Relaxed structures: In0.25Ga0.75As/Al0.125Ga0.875As0.9375Sb0.0625 on GaAs(001)

Each layer is strained to the substrate's lattice, and an alloy is one quasirandom cell.

A superlattice of the two layers (Al3As47Ga38In7Sb), relaxed in r2SCAN:
96
Lattice="7.9917 0 0 0 7.9917 0 0 0 34.7183" pbc="T T T"
Ga 4.048 0.003 0.703
In 7.949 0.024 0.721
Ga 4.037 3.992 0.701
Ga 7.949 3.983 0.706
As 1.997 3.991 2.027
As 2.104 0.005 2.118
As 5.991 3.981 2.213
As 5.902 0.015 2.303
In 2.016 2.023 3.697
Ga 5.972 2.017 3.715
In 2.011 5.969 3.686
Ga 5.977 5.976 3.663
As 4.083 2.009 5.249
As 7.904 1.998 5.216
As 4.104 5.98 5.202
As 7.882 5.991 5.177
Ga 4.043 4.014 6.621
Ga 7.939 4.012 6.613
Ga 4.045 7.971 6.621
Ga 7.941 7.973 6.613
As 2.006 4.082 7.95
As 1.998 7.902 7.97
As 5.995 0 8.101
As 5.98 3.997 8.082
In 2.022 2.007 9.501
Ga 5.979 2.012 9.499
Ga 2.02 5.978 9.481
Ga 5.985 5.982 9.494
As 7.986 5.911 10.868
As 4.018 5.995 10.949
As 4.11 1.992 11.046
As 7.886 2.086 10.962
Ga 4.048 4.017 12.415
Ga 7.93 4.023 12.408
Ga 4.062 7.967 12.428
In 7.932 7.967 12.433
As 1.99 4 13.715
As 2.099 7.99 13.818
As 5.989 4.025 13.939
As 5.902 7.972 14.042
In 2.012 2.029 15.385
Ga 5.971 2.025 15.397
In 2.011 5.965 15.391
Ga 5.97 5.974 15.444
As 4.083 2.022 16.933
As 7.898 2.003 16.897
As 7.907 5.989 16.918
As 4.071 5.971 16.955
Ga 4.027 0.007 18.321
Ga 7.95 0.004 18.316
Ga 7.949 3.992 18.328
Ga 4.028 3.989 18.361
As 1.995 0.008 19.698
As 1.99 3.987 19.713
As 5.988 0.008 19.775
As 5.994 3.987 19.792
Ga 1.995 1.996 21.143
Ga 2.003 5.995 21.117
Al 5.995 1.995 21.195
Ga 5.984 5.995 21.17
As 0.011 6 22.531
As 0.01 1.996 22.582
As 3.983 1.996 22.585
As 3.981 5.994 22.575
Ga 0.006 4.025 23.959
Ga 3.987 3.997 24.001
Al 0.007 7.969 23.96
Ga 3.987 7.989 24.004
As 1.976 4.017 25.399
As 6.013 4.016 25.389
As 1.974 7.966 25.393
As 6.017 7.968 25.383
Ga 1.906 1.993 26.76
Ga 6.083 1.993 26.761
Ga 1.993 5.996 26.848
Ga 5.999 5.996 26.847
As 0.003 1.995 28.268
Sb 3.991 1.989 28.26
As 0.005 5.995 28.272
As 3.993 6.006 28.261
Ga 0.007 4 29.691
Ga 3.989 4.09 29.736
Ga 0.006 7.986 29.699
Ga 3.989 7.902 29.782
As 2.003 4.017 31.138
As 5.992 4.013 31.102
As 6.013 7.974 31.143
As 1.981 7.971 31.176
Al 5.979 2.016 32.507
Ga 6.004 5.975 32.543
Ga 2.025 2.015 32.559
Ga 1.995 5.976 32.6
As 7.97 2.093 33.894
As 4.032 1.998 33.985
As 7.967 5.91 33.957
As 4.03 5.992 33.996
